Relaxed structures from a DFT study of these cases:
- an O vacancy with added 2 H near the interface of amorphous HfO2 on amorphous In3GaZn2O8
- an O vacancy near the interface of amorphous HfO2 on amorphous In3GaZn2O8

They can include metastable forms and reference structures, such as a clean host or a free molecule. Learned potentials proposed many of the starting structures, and made any amorphous part.

A periodic cell (Ga10H2Hf40In30O159Zn20, charge +2), relaxed in r2SCAN:
261
Lattice="11 0 0 0 11 0 0 0 26.6804" pbc="T T T"
O 5.231 3.277 0.005
H 8.124 1.425 0.11
In 1.778 9.23 0.239
O 4.343 5.733 0.36
O 4.114 0.148 0.57
O 3.554 8.296 0.643
Ga 0.833 4.118 0.697
O 10.423 5.471 0.878
In 9.698 1.867 0.973
O 0.342 7.816 1.122
Zn 4.758 1.833 1.152
O 6.853 9.953 1.218
O 7.091 5.435 1.32
H 7.078 2.487 1.556
Zn 5.442 4.485 1.612
Zn 6.881 7.518 1.594
In 9.867 9.347 1.802
O 0.863 10.281 1.826
O 0.539 2.683 1.931
O 1.909 5.112 1.902
In 4.782 9.668 1.977
In 3.592 6.641 2.085
O 6.513 2.155 2.27
O 8.712 7.597 2.253
O 9.25 0.272 2.414
In 8.824 5.284 2.395
Ga 0.673 6.447 2.393
In 1.773 1.045 2.463
Zn 7.297 0.248 2.573
O 3.522 2.198 2.652
O 9.071 3.192 2.741
O 5.297 7.734 2.775
O 3.102 10.436 3.188
O 4.625 5.087 3.268
O 2.042 7.354 3.264
Zn 3.046 3.943 3.353
O 5.725 10.766 3.646
O 10.502 5.823 3.656
In 1.572 9.216 3.872
O 10.405 9.161 3.945
Zn 7.675 2.555 3.959
In 10.941 3.546 4.03
Zn 4.217 0.877 4.053
O 0.636 1.345 4.302
O 7.849 5.632 4.268
In 9.118 7.463 4.53
In 9.904 0.151 4.551
In 5.707 6.543 4.634
O 7.951 0.715 4.839
O 1.828 4.039 4.788
O 7.156 8.099 4.912
In 6.547 9.926 5.427
O 3.425 1.393 5.646
O 6.965 3.102 5.65
O 9.699 3.637 5.652
O 3.78 6.922 5.664
Ga 8.004 4.675 5.884
O 1.831 9.269 5.907
In 1.478 1.151 6.327
In 2.559 5.292 6.292
O 6.228 5.493 6.36
O 4.691 9.73 6.438
O 10.616 0.044 6.524
O 9.805 7.918 6.461
Ga 3.351 8.438 6.632
In 7.591 1.467 6.927
Zn 5.424 3.577 6.907
Zn 0.211 9.131 6.988
Ga 4.198 0.419 7.054
O 7.503 10.397 7.202
O 5.548 1.573 7.438
O 3.76 4.232 7.543
O 8.739 5.303 7.477
O 0.93 5.556 7.483
In 10.515 3.985 7.686
Ga 9.086 7.061 7.892
O 2.645 0.295 7.984
O 0.793 2.277 7.958
O 9.035 2.328 8.074
Zn 6.323 6.059 8.171
O 2.866 8.044 8.361
In 10.236 0.566 8.581
O 7.485 7.582 8.708
O 6.296 4.066 8.796
O 0.429 9.742 8.847
Zn 1.411 6.716 9.005
In 6.992 9.694 9.091
O 10.347 7.032 9.252
Zn 2.073 1.94 9.399
Zn 5.42 1.337 9.481
In 4.286 4.447 9.595
In 2.548 9.776 9.562
O 4.953 10.397 9.567
O 7.28 1.206 9.713
O 9.01 10.032 9.742
In 7.983 3.362 9.761
O 10.019 4.238 9.8
O 5.259 6.407 9.821
O 3.95 2.426 9.888
O 2.617 5.651 10.238
Ga 10.453 8.787 10.257
O 10.41 1.201 10.522
O 1.275 8.018 10.702
O 2.282 0.444 10.773
Ga 9.775 5.907 10.764
In 6.99 7.066 10.986
O 7.979 5.257 11.149
In 3.752 7.202 11.066
O 1.634 2.963 11.2
O 6.605 9.085 11.154
In 8.509 0.571 11.266
O 9.138 7.656 11.331
Ga 5.117 10.125 11.547
In 10.586 3.037 11.589
O 3.508 9.15 11.587
O 8.479 2.694 11.774
Zn 0.729 0.376 11.857
In 3.544 1.914 11.938
O 4.051 4.077 12.063
In 2.019 4.798 12.105
O 10.775 9.69 12.084
O 5.421 0.884 12.212
O 10.853 5.25 12.167
O 5.376 6.768 12.524
In 1.333 8.351 12.781
Zn 8.05 4.228 12.889
O 8.041 10.678 13.034
In 9.118 8.787 13.108
O 10.808 1.512 13.152
Ga 4.986 5.102 13.233
O 2.576 6.599 13.189
O 2.614 0.994 13.582
O 5.191 9.843 13.652
O 6.396 4.095 13.777
O 10.706 7.514 13.881
O 1.229 3.937 13.952
Zn 5.863 8.042 13.968
O 7.712 7.69 14.071
Hf 6.365 0.396 14.192
Zn 3.38 10.357 14.32
O 9.195 4.609 14.398
Hf 10.978 5.6 14.361
Zn 9.785 0.717 14.666
Hf 1.187 2.041 14.671
O 2.231 8.766 14.686
O 4.322 5.282 14.978
O 5.216 1.917 15.072
Hf 3.163 6.975 15.314
O 8.095 0.409 15.386
O 0.493 10.951 15.371
O 10.432 2.422 15.648
Zn 8.294 6.696 15.551
Hf 5.826 3.884 15.739
O 4.913 7.968 15.673
O 1.506 5.923 15.811
O 2.481 2.357 16.207
O 5.867 10.73 16.151
O 10.015 5.947 16.251
O 3.135 10.691 16.286
O 7.494 2.791 16.357
Hf 9.258 3.856 16.394
O 6.963 5.43 16.373
Hf 1.368 9.725 16.619
Hf 4.359 1.177 16.805
O 7.677 7.926 17.051
Hf 5.856 8.926 17.191
Hf 7.829 0.905 17.294
O 4.657 3.414 17.331
O 2.553 7.807 17.301
O 10.837 8.274 17.357
O 0.184 4.103 17.56
Hf 0.664 6.398 17.618
O 9.534 10.65 17.647
Hf 2.07 3.299 17.886
O 9.288 2.054 18.206
O 8.655 4.624 18.198
O 5.969 1.256 18.257
Hf 7.092 5.995 18.335
Hf 9.085 8.779 18.329
O 5.333 7.353 18.4
O 4.546 9.874 18.549
O 7.284 10.026 18.517
O 1.345 10.633 18.459
O 3.397 1.848 18.648
O 2.23 5.176 18.689
O 0.93 2.118 19.102
Hf 10.538 0.531 19.191
Hf 3.588 8.118 19.234
Hf 5.262 2.955 19.367
Hf 10.101 3.65 19.365
O 6.032 4.772 19.376
O 10.717 5.86 19.476
O 8.377 7.147 19.473
O 1.498 7.703 19.725
Hf 2.57 0.6 20.041
O 10.055 9.428 20.023
Hf 6.033 10.736 20.051
O 6.857 2.316 20.432
Hf 1.577 5.758 20.584
O 3.669 6.601 20.606
O 4.565 1.01 20.699
O 9.846 1.909 20.654
O 8.78 4.462 20.701
O 2.82 9.642 20.714
O 0.704 0.144 20.966
O 0.526 3.986 20.989
O 5.3 9.1 20.97
O 4.301 3.619 21.069
Hf 9.372 6.315 21.086
Hf 0.786 9.044 21.184
O 7.507 10.726 21.397
O 2.348 1.861 21.696
Hf 7.559 3.39 21.865
O 0.174 6.951 21.887
Hf 0.349 2.122 21.985
O 8.134 7.619 22.043
Hf 4.459 5.426 22.076
O 6.475 5.101 22.289
O 2.35 5.562 22.472
Hf 4.073 9.063 22.538
Hf 4.17 2.108 22.584
Hf 8.348 9.527 22.622
O 2.094 8.506 22.823
O 10.348 9.407 22.852
O 8.89 5.361 23.037
O 4.278 0.013 23.095
O 6.263 2.235 23.199
O 8.96 2.546 23.188
O 4.984 7.225 23.163
O 0.441 0.782 23.62
O 4.144 3.999 23.559
Hf 7.22 6.561 23.625
O 0.503 3.275 23.732
Hf 1.45 6.801 23.741
O 7.211 8.651 24.104
Hf 9.778 4.153 24.414
O 8.653 10.849 24.388
Hf 7.567 1.678 24.564
O 3.273 1.881 24.595
O 4.112 9.088 24.737
Hf 10.742 10.26 24.714
O 0.013 5.825 24.824
O 5.801 5.669 24.958
O 2.914 6.209 24.998
Hf 4.032 0.054 25.175
Hf 1.163 1.932 25.176
O 0.578 8.344 25.209
O 6.186 0.287 25.332
O 8.034 3.48 25.349
O 8.451 6.358 25.388
Hf 3.888 4.275 25.514
O 1.961 10.751 25.474
Hf 4.605 7.296 25.557
Hf 7.328 9.652 25.917
O 10.629 3.223 26.145
O 10.787 0.692 26.203
Zn 7.134 4.958 26.165
Hf 10.159 7.052 26.185
O 2.191 3.492 26.264
O 9.311 9.092 26.337
O 6.277 7.997 26.454

A periodic cell (Ga10H2Hf40In30O159Zn20, charge +1, net moment 1 μB), relaxed in r2SCAN:
261
Lattice="11 0 0 0 11 0 0 0 26.6804" pbc="T T T"
H 8.128 1.39 0.06
In 1.792 9.224 0.239
O 4.344 5.718 0.356
O 4.116 0.118 0.552
O 3.565 8.275 0.643
Ga 0.84 4.101 0.706
O 10.473 5.434 0.9
In 9.691 1.857 0.971
Zn 4.754 1.802 1.142
O 0.409 7.808 1.118
O 6.87 9.944 1.192
O 7.064 5.353 1.325
H 7.079 2.488 1.546
Zn 6.88 7.44 1.475
Zn 5.418 4.423 1.632
O 8.816 7.463 1.641
In 9.864 9.335 1.776
O 0.859 10.263 1.835
O 0.537 2.663 1.924
O 1.931 5.084 1.925
In 4.807 9.641 1.965
In 3.609 6.62 2.094
O 6.513 2.139 2.252
O 9.254 0.256 2.408
In 8.838 5.288 2.362
Ga 0.7 6.438 2.389
In 1.774 1.03 2.468
Zn 7.307 0.231 2.559
O 3.532 2.185 2.644
O 9.069 3.193 2.735
O 5.358 7.695 2.721
O 3.122 10.407 3.171
O 4.631 5.067 3.285
O 2.07 7.325 3.292
Zn 3.043 3.923 3.367
O 5.748 10.741 3.635
O 10.495 5.878 3.658
Zn 7.674 2.541 3.948
O 10.358 9.08 3.908
In 1.574 9.197 3.858
Zn 4.234 0.853 4.028
In 10.937 3.517 4.023
O 0.629 1.338 4.303
O 7.887 5.649 4.251
In 9.916 0.101 4.555
In 5.761 6.549 4.598
In 9.22 7.395 4.676
O 1.822 4.015 4.807
O 7.256 8.124 4.782
O 7.971 0.72 4.85
In 6.596 9.909 5.414
O 3.447 1.394 5.62
O 6.976 3.113 5.645
O 9.716 3.67 5.663
O 3.837 6.918 5.665
Ga 8.026 4.677 5.882
O 1.858 9.227 5.899
In 1.494 1.195 6.315
In 2.58 5.301 6.269
O 6.277 5.524 6.349
O 4.73 9.723 6.435
O 10.652 0.042 6.536
O 9.843 7.964 6.562
Ga 3.389 8.428 6.629
In 7.608 1.464 6.915
Zn 5.444 3.586 6.889
Ga 4.22 0.42 7.018
Zn 0.285 9.155 7.031
O 7.521 10.389 7.21
O 5.563 1.576 7.439
O 3.786 4.245 7.53
O 8.767 5.329 7.476
O 0.958 5.569 7.48
In 10.534 4.001 7.691
O 2.674 0.312 7.969
O 0.807 2.29 7.969
Ga 9.105 7.071 7.955
O 9.042 2.333 8.079
Zn 6.337 6.067 8.167
O 2.901 8.053 8.375
In 10.252 0.571 8.583
O 7.494 7.587 8.742
O 6.314 4.074 8.792
O 0.471 9.759 8.891
Zn 1.434 6.72 9.002
In 7.011 9.712 9.105
O 10.38 7.03 9.293
Zn 2.091 1.951 9.401
Zn 5.424 1.336 9.466
In 4.301 4.452 9.582
In 2.596 9.805 9.556
O 4.956 10.398 9.59
O 7.284 1.188 9.726
In 7.993 3.357 9.76
O 10.024 4.244 9.81
O 5.269 6.412 9.817
O 9.035 10.029 9.754
O 3.966 2.436 9.898
O 2.63 5.642 10.24
Ga 10.485 8.793 10.279
O 10.421 1.206 10.528
O 1.313 8.004 10.725
O 2.302 0.459 10.779
Ga 9.782 5.909 10.788
In 6.993 7.073 10.995
In 3.745 7.226 11.025
O 1.641 2.968 11.209
O 7.983 5.263 11.162
O 6.623 9.098 11.171
In 8.525 0.569 11.275
O 9.147 7.66 11.347
In 10.594 3.04 11.595
O 3.523 9.159 11.61
Ga 5.131 10.133 11.563
O 8.484 2.696 11.778
Zn 0.744 0.379 11.858
In 3.555 1.922 11.948
O 4.053 4.075 12.082
In 2.028 4.802 12.113
O 10.793 9.689 12.093
O 5.432 0.892 12.232
O 10.861 5.25 12.184
O 5.357 6.779 12.518
In 1.345 8.349 12.798
Zn 8.052 4.229 12.895
In 9.124 8.789 13.118
O 8.062 10.687 13.053
O 10.809 1.508 13.156
Ga 4.984 5.114 13.239
O 2.551 6.585 13.232
O 2.614 0.994 13.587
O 5.2 9.85 13.667
O 6.398 4.109 13.783
O 10.707 7.519 13.898
O 1.23 3.931 13.962
Zn 5.859 8.042 13.966
O 7.708 7.686 14.068
Hf 6.366 0.406 14.204
Zn 3.382 10.359 14.326
O 9.203 4.608 14.403
Hf 10.989 5.602 14.374
Zn 9.78 0.71 14.668
Hf 1.183 2.038 14.676
O 2.236 8.769 14.699
O 4.322 5.286 14.986
O 5.211 1.925 15.078
Hf 3.154 6.972 15.329
O 8.089 0.417 15.399
O 0.482 10.941 15.376
Zn 8.296 6.699 15.553
O 10.429 2.417 15.654
Hf 5.821 3.89 15.744
O 4.907 7.969 15.67
O 1.506 5.91 15.836
O 2.473 2.364 16.213
O 5.859 10.742 16.159
O 10.014 5.952 16.255
O 3.125 10.704 16.288
O 7.488 2.798 16.361
Hf 9.257 3.857 16.397
O 6.954 5.44 16.371
Hf 1.368 9.725 16.631
Hf 4.349 1.188 16.814
O 7.667 7.934 17.046
Hf 5.841 8.928 17.187
Hf 7.815 0.911 17.305
O 4.651 3.414 17.332
O 2.539 7.814 17.309
O 10.825 8.282 17.369
O 0.171 4.105 17.567
Hf 0.66 6.41 17.637
O 9.513 10.658 17.658
Hf 2.056 3.308 17.892
O 9.276 2.063 18.207
O 8.644 4.632 18.194
O 5.956 1.261 18.271
Hf 7.083 6.002 18.333
Hf 9.068 8.784 18.336
O 5.323 7.364 18.404
O 4.524 9.886 18.532
O 7.262 10.024 18.517
O 1.326 10.644 18.462
O 3.383 1.858 18.653
O 2.215 5.179 18.703
O 0.919 2.124 19.106
Hf 10.522 0.54 19.197
Hf 3.593 8.13 19.274
Hf 5.251 2.967 19.38
Hf 10.085 3.659 19.373
O 6.011 4.784 19.359
O 10.702 5.87 19.48
O 8.363 7.155 19.472
O 1.491 7.709 19.736
Hf 2.542 0.62 20.049
O 10.027 9.437 20.035
Hf 5.984 10.715 20.038
O 6.846 2.355 20.442
Hf 1.558 5.767 20.606
O 3.651 6.594 20.621
O 4.546 1.015 20.699
O 9.829 1.916 20.652
O 8.756 4.473 20.692
O 2.785 9.663 20.725
O 5.222 9.061 20.921
O 0.677 0.154 20.971
O 0.503 3.994 20.993
O 4.285 3.631 21.077
Hf 9.352 6.321 21.094
Hf 0.765 9.052 21.198
O 7.449 10.705 21.384
O 2.324 1.871 21.703
Hf 7.539 3.423 21.884
O 0.148 6.953 21.894
Hf 0.318 2.13 22.003
O 8.119 7.626 22.038
Hf 4.426 5.432 22.11
O 6.447 5.126 22.291
O 2.316 5.579 22.494
Hf 4.032 9.058 22.544
Hf 4.154 2.107 22.588
Hf 8.347 9.539 22.605
O 2.064 8.501 22.829
O 10.346 9.408 22.853
O 8.863 5.363 23.032
O 4.272 0.004 23.082
O 6.243 2.251 23.197
O 8.947 2.563 23.18
O 4.959 7.241 23.171
O 0.405 0.795 23.623
O 4.112 3.992 23.565
Hf 7.204 6.579 23.639
O 0.486 3.297 23.733
Hf 1.388 6.805 23.785
O 7.211 8.673 24.077
O 8.634 10.874 24.346
Hf 9.769 4.175 24.435
Hf 7.56 1.685 24.556
O 3.251 1.866 24.579
O 4.058 9.084 24.731
Hf 10.726 10.241 24.736
O 5.764 5.662 24.943
O 10.956 5.842 24.875
O 2.876 6.205 25.007
Hf 4.011 0.05 25.167
Hf 1.137 1.927 25.172
O 0.552 8.334 25.227
O 6.167 0.291 25.309
O 8.021 3.482 25.348
O 8.405 6.354 25.387
Hf 3.873 4.271 25.523
O 1.941 10.744 25.462
Hf 4.567 7.295 25.553
Hf 7.326 9.681 25.891
O 10.614 3.208 26.14
O 10.785 0.687 26.207
Zn 7.087 4.939 26.156
O 2.181 3.48 26.259
Hf 10.071 7.082 26.286
O 9.338 9.175 26.253
O 6.253 8.023 26.379
O 5.211 3.252 26.67

A periodic cell (Ga10H2Hf40In30O159Zn20, charge +1, net moment 1 μB), relaxed in r2SCAN:
261
Lattice="11 0 0 0 11 0 0 0 26.6804" pbc="T T T"
H 7.708 1.859 0.196
O 4.386 5.684 0.27
In 1.802 9.195 0.257
H 7.672 1.122 0.372
O 4.135 0.182 0.557
O 3.587 8.261 0.644
Ga 0.905 4.134 0.725
O 10.56 5.463 0.945
Zn 4.891 1.881 1.119
In 9.888 1.895 1.147
O 0.394 7.833 1.136
O 6.875 10.107 1.129
O 7.059 5.213 1.382
Zn 6.863 7.259 1.421
O 8.8 7.432 1.614
In 9.861 9.343 1.767
O 0.864 10.312 1.816
O 2.008 5.098 1.943
In 4.846 9.626 1.923
O 0.683 2.71 1.985
In 3.738 6.526 2.035
In 8.909 5.297 2.341
O 9.228 0.283 2.377
Zn 5.944 4.064 2.44
Ga 0.782 6.474 2.4
In 1.883 1.012 2.477
O 6.404 2.204 2.486
Zn 7.262 0.34 2.577
O 3.586 2.227 2.604
O 5.419 7.673 2.71
O 9.169 3.198 2.771
O 2.194 7.347 3.232
O 3.18 10.411 3.17
Zn 3.058 3.921 3.365
O 4.669 5.072 3.424
O 10.566 5.904 3.668
O 5.795 10.65 3.656
Zn 4.382 0.922 3.944
O 10.408 9.083 3.887
In 1.659 9.183 3.888
Zn 7.749 2.49 3.964
In 10.998 3.551 4.061
O 7.923 5.633 4.22
O 0.665 1.351 4.292
In 9.979 0.088 4.569
In 5.775 6.603 4.648
In 9.271 7.392 4.677
O 8.038 0.696 4.88
O 1.883 3.988 4.858
O 7.305 8.098 4.859
In 6.654 9.903 5.443
O 3.507 1.381 5.539
O 7.04 3.105 5.657
O 9.765 3.7 5.685
O 3.886 6.919 5.752
Ga 8.062 4.684 5.866
O 1.908 9.133 5.939
In 1.55 1.31 6.288
In 2.63 5.295 6.307
O 6.309 5.502 6.34
O 10.737 0.076 6.547
O 4.782 9.715 6.474
O 9.877 8.011 6.554
Ga 3.452 8.424 6.709
In 7.646 1.468 6.938
Zn 5.487 3.585 6.884
Ga 4.255 0.436 6.957
Zn 0.326 9.187 7.042
O 7.567 10.398 7.234
O 5.594 1.574 7.433
O 3.82 4.208 7.547
O 8.783 5.383 7.454
O 0.985 5.606 7.479
In 10.543 4.045 7.712
O 2.704 0.37 7.908
Ga 9.109 7.133 7.939
O 0.846 2.356 7.96
O 9.078 2.343 8.096
Zn 6.443 6.042 8.157
O 3.006 8.081 8.5
In 10.305 0.592 8.591
O 7.507 7.627 8.734
O 6.362 4.05 8.783
O 0.527 9.768 8.911
Zn 1.385 6.708 9.035
In 7.04 9.745 9.131
O 10.364 7.054 9.285
Zn 2.093 2.059 9.42
Zn 5.44 1.341 9.461
In 2.633 9.944 9.517
In 4.362 4.443 9.596
O 4.94 10.415 9.6
O 7.301 1.163 9.738
In 8.024 3.349 9.78
O 10.031 4.272 9.816
O 5.344 6.384 9.768
O 9.082 10.048 9.759
O 3.992 2.443 9.912
O 2.678 5.649 10.2
Ga 10.509 8.801 10.297
O 10.448 1.252 10.527
In 3.762 7.363 10.675
O 2.295 0.535 10.772
Ga 9.776 5.937 10.794
O 1.274 7.916 10.752
In 6.987 7.089 11.042
O 1.649 3.026 11.199
O 7.981 5.281 11.166
O 6.595 9.108 11.157
In 8.574 0.584 11.292
O 9.139 7.684 11.35
In 10.612 3.078 11.64
O 3.479 9.171 11.572
Ga 5.106 10.144 11.582
O 8.496 2.712 11.789
Zn 0.754 0.392 11.87
In 3.558 1.957 11.968
O 4.055 4.096 12.078
In 2.046 4.865 12.084
O 10.815 9.698 12.086
O 5.423 0.908 12.235
O 10.867 5.28 12.174
O 5.245 6.834 12.46
In 1.357 8.345 12.8
Zn 8.076 4.261 12.906
O 8.055 10.684 13.049
In 9.121 8.797 13.132
O 10.778 1.501 13.155
Ga 4.982 5.169 13.21
O 2.278 6.499 13.426
O 2.59 0.989 13.574
O 5.169 9.855 13.643
O 6.402 4.172 13.761
O 1.204 3.904 13.926
O 10.68 7.572 13.934
O 7.663 7.658 14.01
Zn 5.808 8.036 13.953
Hf 6.348 0.411 14.197
Zn 3.364 10.365 14.343
O 9.256 4.636 14.383
Hf 0.064 5.653 14.372
Zn 9.76 0.707 14.69
Hf 1.158 2.043 14.668
O 2.237 8.774 14.71
O 5.207 1.949 15.049
O 4.322 5.316 14.963
O 8.058 0.426 15.401
Hf 3.119 6.962 15.37
O 0.454 10.929 15.37
Zn 8.296 6.73 15.528
O 10.412 2.41 15.666
Hf 5.817 3.918 15.717
O 4.88 7.981 15.67
O 1.524 5.836 15.925
O 5.811 10.745 16.132
O 2.461 2.393 16.189
O 10.022 5.992 16.241
O 7.485 2.825 16.336
O 3.09 10.73 16.298
Hf 9.259 3.891 16.364
O 6.949 5.466 16.352
Hf 1.343 9.731 16.634
Hf 4.316 1.226 16.781
O 7.642 7.967 17.025
Hf 5.806 8.942 17.185
Hf 7.78 0.942 17.303
O 4.643 3.441 17.308
O 2.503 7.825 17.319
O 10.797 8.306 17.383
O 0.128 4.113 17.563
Hf 0.631 6.436 17.66
O 9.473 10.675 17.655
Hf 2.006 3.329 17.869
O 5.899 1.272 18.23
O 9.23 2.071 18.226
O 8.632 4.651 18.165
Hf 7.065 6.005 18.32
Hf 9.029 8.803 18.331
O 5.302 7.366 18.405
O 4.498 9.888 18.539
O 7.225 10.05 18.532
O 1.279 10.661 18.462
O 3.336 1.886 18.631
O 2.19 5.165 18.731
O 0.867 2.142 19.093
Hf 10.473 0.554 19.2
Hf 3.586 8.141 19.305
Hf 5.198 2.972 19.353
Hf 10.057 3.669 19.36
O 6.029 4.761 19.364
O 10.682 5.871 19.479
O 8.345 7.159 19.45
O 1.472 7.711 19.744
Hf 2.483 0.64 20.029
O 9.973 9.447 20.049
Hf 5.941 10.742 20.046
O 6.8 2.278 20.375
Hf 1.534 5.768 20.618
O 3.632 6.595 20.64
O 4.475 1.023 20.683
O 9.774 1.932 20.662
O 8.705 4.489 20.659
O 2.734 9.686 20.727
O 5.16 9.07 20.919
O 0.624 0.169 20.973
O 0.442 4.008 21.014
O 4.27 3.647 21.073
Hf 9.331 6.32 21.084
Hf 0.731 9.061 21.198
O 7.361 10.69 21.453
O 2.25 1.909 21.673
Hf 7.477 3.409 21.786
O 0.118 6.965 21.888
Hf 0.251 2.149 22.018
O 8.075 7.587 22.021
Hf 4.405 5.44 22.138
O 6.434 5.116 22.295
O 2.282 5.577 22.502
Hf 4.062 2.116 22.574
Hf 3.98 9.076 22.557
Hf 8.311 9.485 22.601
O 2.018 8.517 22.835
O 10.308 9.401 22.869
O 8.888 5.354 23.027
O 4.218 0.018 23.085
O 6.159 2.252 23.089
O 8.839 2.6 23.143
O 4.891 7.253 23.205
O 0.352 0.791 23.634
O 4.064 3.991 23.567
Hf 7.249 6.491 23.689
O 0.361 3.291 23.782
Hf 1.349 6.805 23.792
O 7.249 8.566 24.107
O 8.573 10.844 24.337
Hf 7.453 1.64 24.402
O 3.125 1.842 24.528
Hf 9.656 4.196 24.521
Hf 10.682 10.229 24.745
O 4.012 9.112 24.756
O 5.796 5.645 24.917
O 10.953 5.816 24.904
O 2.838 6.246 25.003
Hf 3.95 0.079 25.183
O 6.128 0.246 25.24
Hf 1.053 1.942 25.186
O 0.518 8.328 25.235
O 7.992 3.283 25.445
O 8.443 6.125 25.438
Hf 3.868 4.243 25.54
Hf 4.557 7.274 25.5
O 1.846 10.771 25.531
Hf 7.287 9.643 25.874
O 10.588 0.729 26.194
O 10.594 3.238 26.242
O 2.174 3.45 26.26
Zn 6.762 4.583 26.266
Hf 10.055 7.056 26.298
O 9.3 9.141 26.25
O 5.274 3.1 26.373
O 6.226 8.018 26.423
